Relaxed structures from a DFT study of Ti(cyclo[CCHCHCHCHCH])(C6H6) adsorbed on Al-terminated Al3Ti(110)

They can include metastable forms and reference structures, such as a clean host or a free molecule. Learned potentials proposed many of the starting structures, and made any amorphous part.

A slab (Al88C12H11Ti25), relaxed in rev-vdW-DF2 with the first 64 atoms held:
136
Lattice="13.8447 0 0 -3.1364 13.4847 0 0 0 27.5" pbc="T T F"
Al 2.4 0.843 6
Al 9.322 0.843 6
Al 0.277 2.528 6
Al 7.2 2.528 6
Al 5.077 4.214 6
Al 11.999 4.214 6
Al 2.954 5.9 6
Al 9.877 5.9 6
Al 0.832 7.585 6
Al 7.754 7.585 6
Al -1.291 9.271 6
Al 5.631 9.271 6
Al 3.509 10.956 6
Al 10.431 10.956 6
Al 1.386 12.642 6
Al 8.309 12.642 6
Al 0 0 7.355
Ti 6.922 0 7.355
Al 4.8 1.686 7.355
Ti 11.722 1.686 7.355
Ti 2.677 3.371 7.355
Al 9.599 3.371 7.355
Al 0.554 5.057 7.355
Ti 7.477 5.057 7.355
Ti -1.568 6.742 7.355
Al 5.354 6.742 7.355
Ti 3.232 8.428 7.355
Al 10.154 8.428 7.355
Al 1.109 10.114 7.355
Ti 8.031 10.114 7.355
Ti -1.014 11.799 7.355
Al 5.909 11.799 7.355
Al 2.4 0.843 8.71
Al 9.322 0.843 8.71
Al 0.277 2.528 8.71
Al 7.2 2.528 8.71
Al 5.077 4.214 8.71
Al 11.999 4.214 8.71
Al 2.954 5.9 8.71
Al 9.877 5.9 8.71
Al 0.832 7.585 8.71
Al 7.754 7.585 8.71
Al -1.291 9.271 8.71
Al 5.631 9.271 8.71
Al 3.509 10.956 8.71
Al 10.431 10.956 8.71
Al 1.386 12.642 8.71
Al 8.309 12.642 8.71
Ti 0 0 10.066
Al 6.922 0 10.066
Ti 4.8 1.686 10.066
Al 11.722 1.686 10.066
Al 2.677 3.371 10.066
Ti 9.599 3.371 10.066
Ti 0.554 5.057 10.066
Al 7.477 5.057 10.066
Al -1.568 6.742 10.066
Ti 5.354 6.742 10.066
Al 3.232 8.428 10.066
Ti 10.154 8.428 10.066
Ti 1.109 10.114 10.066
Al 8.031 10.114 10.066
Al -1.014 11.799 10.066
Ti 5.909 11.799 10.066
Al 2.408 0.841 11.408
Al 9.318 0.849 11.439
Al 7.185 2.529 11.409
Al 5.07 4.217 11.416
Al 12.002 4.21 11.383
Al 2.95 5.896 11.416
Al 9.873 5.903 11.392
Al 0.833 7.578 11.416
Al 7.75 7.591 11.413
Al -1.288 9.262 11.418
Al 5.633 9.276 11.415
Al 3.512 10.96 11.416
Al 10.442 10.954 11.362
Al 1.391 12.64 11.417
Al 8.312 12.646 11.402
Al 0.275 2.531 11.453
Ti 6.935 0.012 12.795
Ti 11.706 1.689 12.751
Ti 2.667 3.354 12.796
Ti 7.464 5.063 12.783
Ti 12.268 6.717 12.781
Ti 3.236 8.427 12.783
Ti 8.054 10.127 12.762
Ti -1.004 11.791 12.78
Al 9.562 3.385 12.891
Al 10.151 8.407 12.945
Al -3.13 13.473 12.922
Al 4.806 1.686 12.953
Al 0.531 5.013 13.01
Al 5.35 6.748 12.973
Al 1.119 10.104 12.969
Al 5.94 11.833 12.999
Al 11.955 4.151 14.01
Al 9.856 5.909 14.017
Al 10.475 10.906 13.986
Al 2.43 0.826 14.057
Al 9.348 0.903 14.134
Al 7.187 2.534 14.061
Al 5.064 4.216 14.065
Al 2.949 5.894 14.063
Al 0.837 7.567 14.062
Al 7.748 7.606 14.062
Al -1.269 9.237 14.061
Al 5.646 9.284 14.06
Al 3.523 10.955 14.064
Al 1.407 12.632 14.066
Al 8.334 12.655 14.116
Al 0.3 2.479 14.173
Ti 11.882 1.516 15.611
H -2.887 13.044 16.015
C 8.817 12.637 16.124
H 11.796 4.804 16.208
H 9.594 3.631 16.269
C 11.744 3.758 16.533
H 6.793 11.963 16.541
C 10.154 12.566 16.588
C 10.48 3.145 16.688
H 0.056 3.631 16.929
C 7.837 11.944 16.875
C 12.945 3.112 16.993
C 10.368 1.898 17.347
H 9.394 1.43 17.482
C 12.794 1.951 17.785
C 10.483 11.888 17.769
C 11.532 1.356 17.959
C 8.167 11.224 18.019
H -2.325 11.862 18.112
H -0.17 1.472 18.214
H 11.458 0.43 18.525
C 9.493 11.209 18.477
H 7.394 10.678 18.564
H 9.751 10.653 19.38

A slab (Al88C12H11Ti25), relaxed in rev-vdW-DF2 with the first 64 atoms held:
136
Lattice="13.8447 0 0 -3.1364 13.4847 0 0 0 27.5" pbc="T T F"
Al 2.4 0.843 6
Al 9.322 0.843 6
Al 0.277 2.528 6
Al 7.2 2.528 6
Al 5.077 4.214 6
Al 11.999 4.214 6
Al 2.954 5.9 6
Al 9.877 5.9 6
Al 0.832 7.585 6
Al 7.754 7.585 6
Al -1.291 9.271 6
Al 5.631 9.271 6
Al 3.509 10.956 6
Al 10.431 10.956 6
Al 1.386 12.642 6
Al 8.309 12.642 6
Al 0 0 7.355
Ti 6.922 0 7.355
Al 4.8 1.686 7.355
Ti 11.722 1.686 7.355
Ti 2.677 3.371 7.355
Al 9.599 3.371 7.355
Al 0.554 5.057 7.355
Ti 7.477 5.057 7.355
Ti -1.568 6.742 7.355
Al 5.354 6.742 7.355
Ti 3.232 8.428 7.355
Al 10.154 8.428 7.355
Al 1.109 10.114 7.355
Ti 8.031 10.114 7.355
Ti -1.014 11.799 7.355
Al 5.909 11.799 7.355
Al 2.4 0.843 8.71
Al 9.322 0.843 8.71
Al 0.277 2.528 8.71
Al 7.2 2.528 8.71
Al 5.077 4.214 8.71
Al 11.999 4.214 8.71
Al 2.954 5.9 8.71
Al 9.877 5.9 8.71
Al 0.832 7.585 8.71
Al 7.754 7.585 8.71
Al -1.291 9.271 8.71
Al 5.631 9.271 8.71
Al 3.509 10.956 8.71
Al 10.431 10.956 8.71
Al 1.386 12.642 8.71
Al 8.309 12.642 8.71
Ti 0 0 10.066
Al 6.922 0 10.066
Ti 4.8 1.686 10.066
Al 11.722 1.686 10.066
Al 2.677 3.371 10.066
Ti 9.599 3.371 10.066
Ti 0.554 5.057 10.066
Al 7.477 5.057 10.066
Al -1.568 6.742 10.066
Ti 5.354 6.742 10.066
Al 3.232 8.428 10.066
Ti 10.154 8.428 10.066
Ti 1.109 10.114 10.066
Al 8.031 10.114 10.066
Al -1.014 11.799 10.066
Ti 5.909 11.799 10.066
Al 2.404 0.847 11.404
Al 9.328 0.841 11.417
Al 0.274 2.534 11.438
Al 7.208 2.526 11.409
Al 5.076 4.216 11.448
Al 11.986 4.214 11.411
Al 2.958 5.896 11.381
Al 9.871 5.903 11.416
Al 0.829 7.589 11.394
Al 7.75 7.582 11.416
Al -1.295 9.276 11.413
Al 5.633 9.264 11.417
Al 3.512 10.948 11.417
Al 10.433 10.962 11.415
Al 1.398 12.639 11.362
Al 8.313 12.645 11.416
Ti 11.738 1.697 12.796
Ti 2.664 3.377 12.751
Ti 7.47 5.039 12.794
Ti 12.264 6.75 12.783
Ti 3.224 8.402 12.78
Ti 8.036 10.112 12.783
Ti -0.989 11.812 12.762
Ti 3.798 13.476 12.779
Al 4.808 1.674 12.933
Al 0.517 5.07 12.89
Al 1.107 10.09 12.945
Al 0.036 0.037 13.003
Al 9.611 3.372 12.954
Al 5.333 6.7 13.005
Al 10.151 8.435 12.973
Al 5.921 11.79 12.969
Al 2.909 5.836 14.006
Al 0.812 7.592 14.021
Al 1.43 12.589 13.986
Al 9.347 0.831 14.066
Al 2.431 0.856 14.123
Al 7.236 2.509 14.058
Al 0.313 2.596 14.128
Al 11.991 4.221 14.065
Al 9.867 5.901 14.065
Al 7.752 7.579 14.063
Al -1.294 9.292 14.062
Al 5.638 9.252 14.062
Al 3.532 10.921 14.06
Al 10.45 10.971 14.06
Al 8.326 12.64 14.063
Al 5.117 4.169 14.167
Ti 2.906 3.206 15.605
H 5.06 1.127 16.036
C 2.899 0.845 16.136
H 2.887 6.501 16.192
H 0.677 5.351 16.352
C 2.836 5.454 16.515
H 0.837 0.298 16.552
C 4.229 0.692 16.604
C 1.575 4.857 16.732
H 5.008 5.307 16.82
C 1.877 0.216 16.887
C 4.054 4.789 16.911
C 1.479 3.613 17.4
H 0.509 3.153 17.578
C 3.923 3.637 17.728
C 4.514 -0.001 17.786
C 2.664 3.065 17.967
C -0.976 12.967 18.037
H 4.818 3.151 18.118
H 2.41 13.4 18.133
H 2.604 2.144 18.545
C 0.345 12.871 18.496
H -1.782 12.473 18.583
H 0.567 12.306 19.403

A slab (Al88C12H11Ti25), relaxed in rev-vdW-DF2 with the first 64 atoms held:
136
Lattice="13.8447 0 0 -3.1364 13.4847 0 0 0 27.5" pbc="T T F"
Al 2.4 0.843 6
Al 9.322 0.843 6
Al 0.277 2.528 6
Al 7.2 2.528 6
Al 5.077 4.214 6
Al 11.999 4.214 6
Al 2.954 5.9 6
Al 9.877 5.9 6
Al 0.832 7.585 6
Al 7.754 7.585 6
Al -1.291 9.271 6
Al 5.631 9.271 6
Al 3.509 10.956 6
Al 10.431 10.956 6
Al 1.386 12.642 6
Al 8.309 12.642 6
Al 0 0 7.355
Ti 6.922 0 7.355
Al 4.8 1.686 7.355
Ti 11.722 1.686 7.355
Ti 2.677 3.371 7.355
Al 9.599 3.371 7.355
Al 0.554 5.057 7.355
Ti 7.477 5.057 7.355
Ti -1.568 6.742 7.355
Al 5.354 6.742 7.355
Ti 3.232 8.428 7.355
Al 10.154 8.428 7.355
Al 1.109 10.114 7.355
Ti 8.031 10.114 7.355
Ti -1.014 11.799 7.355
Al 5.909 11.799 7.355
Al 2.4 0.843 8.71
Al 9.322 0.843 8.71
Al 0.277 2.528 8.71
Al 7.2 2.528 8.71
Al 5.077 4.214 8.71
Al 11.999 4.214 8.71
Al 2.954 5.9 8.71
Al 9.877 5.9 8.71
Al 0.832 7.585 8.71
Al 7.754 7.585 8.71
Al -1.291 9.271 8.71
Al 5.631 9.271 8.71
Al 3.509 10.956 8.71
Al 10.431 10.956 8.71
Al 1.386 12.642 8.71
Al 8.309 12.642 8.71
Ti 0 0 10.066
Al 6.922 0 10.066
Ti 4.8 1.686 10.066
Al 11.722 1.686 10.066
Al 2.677 3.371 10.066
Ti 9.599 3.371 10.066
Ti 0.554 5.057 10.066
Al 7.477 5.057 10.066
Al -1.568 6.742 10.066
Ti 5.354 6.742 10.066
Al 3.232 8.428 10.066
Ti 10.154 8.428 10.066
Ti 1.109 10.114 10.066
Al 8.031 10.114 10.066
Al -1.014 11.799 10.066
Ti 5.909 11.799 10.066
Al 2.407 0.843 11.419
Al 9.318 0.826 11.401
Al 0.281 2.526 11.405
Al 7.184 2.531 11.44
Al 5.069 4.222 11.404
Al 2.95 5.904 11.417
Al 9.876 5.904 11.392
Al 0.829 7.587 11.414
Al 7.748 7.59 11.39
Al -1.286 9.267 11.415
Al 5.628 9.274 11.416
Al 3.505 10.959 11.412
Al 10.437 10.957 11.42
Al 1.391 12.641 11.414
Al 8.314 12.633 11.361
Al 12.007 4.21 11.452
Ti 6.919 0.006 12.76
Ti 11.734 1.677 12.756
Al 9.592 3.344 12.806
Ti 2.678 3.375 12.781
Ti 7.474 5.064 12.778
Ti -1.565 6.742 12.77
Ti 3.234 8.435 12.786
Ti 8.036 10.112 12.774
Ti -1.004 11.798 12.784
Al 0.022 0.005 12.964
Al 4.812 1.699 12.982
Al 0.538 5.05 12.995
Al 5.347 6.745 12.963
Al 10.168 8.43 12.981
Al 1.115 10.117 12.97
Al 5.914 11.818 12.97
Al 0.292 2.521 14.046
Al 5.057 4.223 14.043
Al 9.881 5.846 14.014
Al 7.751 7.603 14.012
Al 8.347 12.611 13.978
Al 2.41 0.843 14.068
Al 9.328 0.882 14.106
Al 7.225 2.583 14.141
Al 2.949 5.905 14.064
Al 0.831 7.58 14.06
Al -1.282 9.263 14.065
Al 5.628 9.273 14.066
Al 3.518 10.973 14.062
Al 10.452 10.951 14.066
Al 1.399 12.652 14.06
Al 11.957 4.165 14.152
Ti 9.638 3.249 15.58
C 9.726 0.85 16.146
H 11.892 1.061 16.196
H 9.777 6.48 16.303
H 7.634 0.312 16.373
H 7.493 5.473 16.357
C 11.024 0.565 16.645
C 9.64 5.442 16.629
C 8.654 0.138 16.734
C 8.34 4.916 16.759
H 11.776 5.14 17.01
C 10.783 4.695 17.065
C 8.138 3.642 17.341
H 7.132 3.241 17.457
C 8.09 13.165 17.706
C 10.553 3.505 17.79
C 5.721 12.688 17.752
C 9.255 2.986 17.926
H 9.101 12.987 18.081
H 11.399 2.943 18.187
H 4.872 12.133 18.158
C 7.006 12.469 18.252
H 9.112 2.044 18.45
H 7.168 11.746 19.053

A slab (Al88C12H11Ti25), relaxed in rev-vdW-DF2 with the first 64 atoms held:
136
Lattice="13.8447 0 0 -3.1364 13.4847 0 0 0 27.5" pbc="T T F"
Al 2.4 0.843 6
Al 9.322 0.843 6
Al 0.277 2.528 6
Al 7.2 2.528 6
Al 5.077 4.214 6
Al 11.999 4.214 6
Al 2.954 5.9 6
Al 9.877 5.9 6
Al 0.832 7.585 6
Al 7.754 7.585 6
Al -1.291 9.271 6
Al 5.631 9.271 6
Al 3.509 10.956 6
Al 10.431 10.956 6
Al 1.386 12.642 6
Al 8.309 12.642 6
Al 0 0 7.355
Ti 6.922 0 7.355
Al 4.8 1.686 7.355
Ti 11.722 1.686 7.355
Ti 2.677 3.371 7.355
Al 9.599 3.371 7.355
Al 0.554 5.057 7.355
Ti 7.477 5.057 7.355
Ti -1.568 6.742 7.355
Al 5.354 6.742 7.355
Ti 3.232 8.428 7.355
Al 10.154 8.428 7.355
Al 1.109 10.114 7.355
Ti 8.031 10.114 7.355
Ti -1.014 11.799 7.355
Al 5.909 11.799 7.355
Al 2.4 0.843 8.71
Al 9.322 0.843 8.71
Al 0.277 2.528 8.71
Al 7.2 2.528 8.71
Al 5.077 4.214 8.71
Al 11.999 4.214 8.71
Al 2.954 5.9 8.71
Al 9.877 5.9 8.71
Al 0.832 7.585 8.71
Al 7.754 7.585 8.71
Al -1.291 9.271 8.71
Al 5.631 9.271 8.71
Al 3.509 10.956 8.71
Al 10.431 10.956 8.71
Al 1.386 12.642 8.71
Al 8.309 12.642 8.71
Ti 0 0 10.066
Al 6.922 0 10.066
Ti 4.8 1.686 10.066
Al 11.722 1.686 10.066
Al 2.677 3.371 10.066
Ti 9.599 3.371 10.066
Ti 0.554 5.057 10.066
Al 7.477 5.057 10.066
Al -1.568 6.742 10.066
Ti 5.354 6.742 10.066
Al 3.232 8.428 10.066
Ti 10.154 8.428 10.066
Ti 1.109 10.114 10.066
Al 8.031 10.114 10.066
Al -1.014 11.799 10.066
Ti 5.909 11.799 10.066
Al 2.405 0.834 11.361
Al 9.327 0.842 11.414
Al 0.274 2.511 11.403
Al 7.208 2.528 11.419
Al 5.082 4.212 11.405
Al 11.984 4.217 11.442
Al 2.962 5.896 11.45
Al 9.869 5.907 11.404
Al 0.831 7.589 11.392
Al 7.751 7.589 11.417
Al -1.297 9.276 11.391
Al 5.629 9.272 11.414
Al 3.514 10.953 11.415
Al 10.428 10.959 11.416
Al 1.392 12.642 11.42
Al 8.305 12.644 11.413
Ti 6.932 -0.001 12.784
Ti 11.72 1.692 12.761
Ti 2.69 3.362 12.756
Al 0.547 5.027 12.807
Ti 7.479 5.061 12.781
Ti -1.57 6.75 12.779
Ti 3.235 8.427 12.769
Ti 8.034 10.121 12.786
Ti -1.009 11.797 12.774
Al 0.006 0.019 12.97
Al 4.823 1.691 12.964
Al 9.613 3.385 12.982
Al 5.339 6.735 12.994
Al 10.147 8.43 12.963
Al 1.123 10.114 12.981
Al 5.915 11.802 12.97
Al 2.439 0.811 13.977
Al 5.093 4.206 14.045
Al 9.858 5.908 14.044
Al 0.835 7.53 14.014
Al -1.295 9.288 14.013
Al 9.336 0.853 14.06
Al 7.211 2.528 14.067
Al 0.283 2.567 14.111
Al 12.028 4.27 14.143
Al 2.916 5.851 14.147
Al 7.749 7.591 14.064
Al 5.631 9.266 14.06
Al 3.517 10.948 14.065
Al 10.428 10.958 14.066
Al 1.408 12.636 14.066
Al 8.318 12.658 14.062
Ti 0.612 4.94 15.58
C 0.68 2.527 16.147
H 2.847 2.728 16.178
H 0.749 8.172 16.293
H 12.43 2.01 16.401
H -1.527 7.15 16.395
C 1.979 2.252 16.648
C 0.626 7.134 16.619
C -0.394 1.843 16.764
C -0.668 6.599 16.781
C 1.784 6.395 17.035
H 2.772 6.848 16.961
C -0.849 5.328 17.374
H 11.996 4.92 17.511
C 2.182 1.405 17.739
C -0.191 0.946 17.815
C 1.577 5.205 17.768
C 0.285 4.68 17.934
H 3.193 1.236 18.116
H 2.435 4.65 18.148
H 12.804 0.411 18.245
C 1.096 0.739 18.316
H 0.16 3.738 18.463
H 1.257 0.045 19.144
